Relaxed structures: Immm Na2PtO2(001) on R-3m RbPrSe2(0001)

5 cells of Na2PtO2(001) on 4 of RbPrSe2(0001), with [010] along [11-20]; the film is strained by −3.3% and −3.5% in the plane and +3.1% along its normal. The learned potential PET-MAD placed the film on the substrate, for up to three pairs of terminations. DFT then relaxed up to 6 Å on each side of the interface, with the rest of the substrate held and the rest of the film rigid, and the same atoms of each slab alone.

The interface (40 Na, 40 O, 12 Pr, 20 Pt, 12 Rb and 24 Se atoms), relaxed in r2SCAN+rVV10:
148
Lattice="-2.1889 3.7913 0 -13.1334 -7.5826 0 0 0 56" pbc="T T F"
Rb -10.974 -3.811 6.599
Rb -4.407 -0.019 6.599
Se -8.761 -5.057 8.623
Se -2.195 -1.266 8.623
Se -13.136 -5.056 8.658
Se -6.57 -1.265 8.658
Pr -10.966 -6.33 10.288
Pr -8.739 -2.518 10.257
Pr -4.399 -2.538 10.288
Pr -2.173 1.273 10.257
Se -10.945 -3.791 11.915
Se -6.567 -3.791 11.915
Se -4.378 0 11.915
Se 0 0 11.915
Rb -13.133 -5.055 14.253
Rb -8.756 -5.055 14.253
Rb -6.567 -1.264 14.253
Rb -2.189 -1.264 14.253
Se -10.945 -6.319 16.592
Se -8.756 -2.528 16.592
Se -4.378 -2.527 16.592
Se -2.189 1.264 16.592
Pr -10.945 -3.791 18.214
Pr -6.567 -3.791 18.214
Pr -4.378 0 18.214
Pr 0 0 18.214
Se -13.133 -5.055 19.837
Se -8.756 -5.055 19.837
Se -6.567 -1.264 19.837
Se -2.189 -1.264 19.837
Rb -10.945 -6.319 22.176
Rb -8.756 -2.528 22.176
Rb -4.378 -2.527 22.176
Rb -2.189 1.264 22.176
Se -8.789 -0.025 24.388
Se -4.288 0.055 24.498
Se -15.293 -3.775 24.601
Se -11.009 -3.827 24.571
Pr -6.548 -1.264 25.971
Pr -10.903 -1.24 26.107
Pr -13.163 -5.071 26.233
Pr -2.173 -1.25 26.206
Se -8.657 -2.465 27.579
Se -6.62 1.213 27.57
Se -2.218 1.267 27.913
Se -13.173 -2.57 27.97
Rb -10.518 -3.624 29.789
Rb -4.824 -0.321 29.806
Na -13.35 -5.69 30.042
Na -3.361 2.649 31.635
Na -9.721 -0.889 31.653
O -11.733 -4.635 31.877
O -9.004 -3.013 31.901
Na -7.073 0.645 31.934
Na -12.997 -2.832 32.028
O -6.362 -1.471 31.961
O -1.139 1.392 31.997
O -3.596 -0.152 32.071
Pt -10.35 -3.807 33.222
Pt -12.979 -5.361 33.331
Pt -7.705 -2.248 33.281
Pt -5.029 -0.769 33.367
Pt -2.394 0.673 33.429
O -11.63 -4.541 34.635
O -9.059 -3.048 34.591
O -6.436 -1.482 34.68
O -3.736 -0.065 34.767
O -1.093 1.521 34.761
Na -10.117 -1.134 35.012
Na -4.814 1.85 35.017
Na -2.225 3.389 35.028
Na -12.747 -2.663 35.077
Na -7.485 0.424 35.076
Na -10.33 -3.794 36.428
Na -7.724 -2.274 36.432
Na -12.942 -5.312 36.473
Na -5.073 -0.768 36.477
Na -2.427 0.739 36.487
O -14.041 -3.419 36.801
O -11.417 -1.895 36.79
O -8.805 -0.373 36.79
O -6.163 1.13 36.802
O -3.528 2.633 36.805
Pt -12.732 -2.658 38.157
Pt -10.105 -1.141 38.157
Pt -7.478 0.375 38.157
Pt -4.851 1.892 38.157
Pt -2.225 3.408 38.157
O -14.046 -3.415 39.521
O -11.42 -1.899 39.521
O -8.793 -0.382 39.521
O -6.166 1.134 39.521
O -3.54 2.651 39.521
Na -12.952 -5.311 39.861
Na -10.326 -3.794 39.861
Na -7.699 -2.278 39.861
Na -5.072 -0.761 39.861
Na -2.446 0.756 39.861
Na -12.733 -2.658 41.275
Na -10.106 -1.141 41.275
Na -7.479 0.375 41.275
Na -4.853 1.892 41.275
Na -2.226 3.408 41.275
O -11.638 -4.554 41.613
O -9.012 -3.038 41.613
O -6.385 -1.521 41.613
O -3.758 -0.005 41.613
O -1.131 1.512 41.613
Pt -12.95 -5.312 42.978
Pt -10.324 -3.795 42.978
Pt -7.697 -2.279 42.978
Pt -5.07 -0.762 42.978
Pt -2.444 0.754 42.978
O -11.639 -4.553 44.343
O -9.012 -3.036 44.343
O -6.385 -1.52 44.343
O -3.759 -0.003 44.343
O -1.132 1.513 44.343
Na -12.73 -2.656 44.707
Na -10.103 -1.139 44.707
Na -7.477 0.378 44.707
Na -4.85 1.894 44.707
Na -2.223 3.411 44.707
Na -12.957 -5.313 46.094
Na -10.33 -3.796 46.094
Na -7.703 -2.28 46.094
Na -5.077 -0.763 46.094
Na -2.45 0.753 46.094
O -14.043 -3.412 46.478
O -11.416 -1.895 46.478
O -8.789 -0.379 46.478
O -6.163 1.138 46.478
O -3.536 2.654 46.478
Pt -12.728 -2.656 47.85
Pt -10.102 -1.14 47.85
Pt -7.475 0.377 47.85
Pt -4.848 1.893 47.85
Pt -2.221 3.41 47.85
O -14.043 -3.413 49.198
O -11.416 -1.896 49.198
O -8.789 -0.38 49.198
O -6.163 1.137 49.198
O -3.536 2.653 49.198
Na -12.963 -5.316 49.402
Na -10.337 -3.8 49.402
Na -7.71 -2.284 49.402
Na -5.083 -0.767 49.402
Na -2.457 0.749 49.402

The strained slab of Immm Na2PtO2(001) alone (40 Na, 40 O and 20 Pt atoms), relaxed in r2SCAN+rVV10:
100
Lattice="-2.1889 3.7913 0 -13.1334 -7.5826 0 0 0 30.72" pbc="T T F"
Na -12.811 -2.719 6.552
Na -10.186 -1.2 6.555
Na -7.563 0.323 6.554
Na -4.935 1.84 6.553
Na -2.314 3.366 6.555
O -11.628 -4.564 6.735
O -9.003 -3.044 6.736
O -6.38 -1.522 6.736
O -3.754 -0.006 6.736
O -1.133 1.521 6.735
Pt -12.948 -5.317 8.089
Pt -10.318 -3.807 8.089
Pt -7.694 -2.285 8.089
Pt -5.069 -0.767 8.09
Pt -2.444 0.754 8.089
O -11.629 -4.567 9.461
O -9.005 -3.047 9.461
O -6.38 -1.527 9.462
O -3.752 -0.012 9.462
O -1.129 1.512 9.461
Na -12.716 -2.666 9.84
Na -10.089 -1.146 9.842
Na -7.466 0.373 9.843
Na -4.84 1.888 9.841
Na -2.216 3.41 9.843
Na -12.943 -5.318 11.228
Na -10.317 -3.807 11.228
Na -7.692 -2.287 11.23
Na -5.064 -0.769 11.228
Na -2.437 0.749 11.229
O -14.033 -3.421 11.588
O -11.405 -1.907 11.588
O -8.78 -0.388 11.588
O -6.153 1.129 11.588
O -3.527 2.647 11.588
Pt -12.719 -2.663 12.947
Pt -10.092 -1.147 12.947
Pt -7.466 0.37 12.947
Pt -4.839 1.886 12.947
Pt -2.213 3.403 12.947
O -14.034 -3.421 14.312
O -11.407 -1.904 14.312
O -8.781 -0.388 14.312
O -6.154 1.129 14.312
O -3.527 2.645 14.312
Na -12.94 -5.316 14.652
Na -10.313 -3.8 14.652
Na -7.687 -2.283 14.652
Na -5.06 -0.766 14.652
Na -2.433 0.75 14.652
Na -12.72 -2.663 16.065
Na -10.094 -1.147 16.065
Na -7.467 0.37 16.065
Na -4.84 1.886 16.065
Na -2.214 3.403 16.065
O -11.626 -4.56 16.404
O -8.999 -3.043 16.404
O -6.372 -1.527 16.404
O -3.746 -0.01 16.404
O -1.119 1.506 16.404
Pt -12.938 -5.317 17.769
Pt -10.311 -3.801 17.769
Pt -7.685 -2.284 17.769
Pt -5.058 -0.768 17.769
Pt -2.431 0.749 17.769
O -11.626 -4.558 19.134
O -9 -3.042 19.134
O -6.373 -1.525 19.134
O -3.746 -0.009 19.134
O -1.12 1.508 19.134
Na -12.718 -2.661 19.497
Na -10.091 -1.145 19.497
Na -7.464 0.372 19.497
Na -4.838 1.889 19.497
Na -2.211 3.405 19.497
Na -12.944 -5.318 20.884
Na -10.318 -3.802 20.884
Na -7.691 -2.285 20.884
Na -5.064 -0.769 20.884
Na -2.438 0.748 20.884
O -14.03 -3.417 21.268
O -11.404 -1.901 21.268
O -8.777 -0.384 21.268
O -6.151 1.132 21.268
O -3.524 2.649 21.268
Pt -12.716 -2.662 22.641
Pt -10.089 -1.145 22.641
Pt -7.463 0.371 22.641
Pt -4.836 1.888 22.641
Pt -2.209 3.404 22.641
O -14.03 -3.418 23.988
O -11.404 -1.902 23.988
O -8.777 -0.385 23.988
O -6.15 1.131 23.988
O -3.523 2.648 23.988
Na -12.951 -5.322 24.193
Na -10.324 -3.806 24.193
Na -7.698 -2.289 24.193
Na -5.071 -0.773 24.193
Na -2.444 0.744 24.193
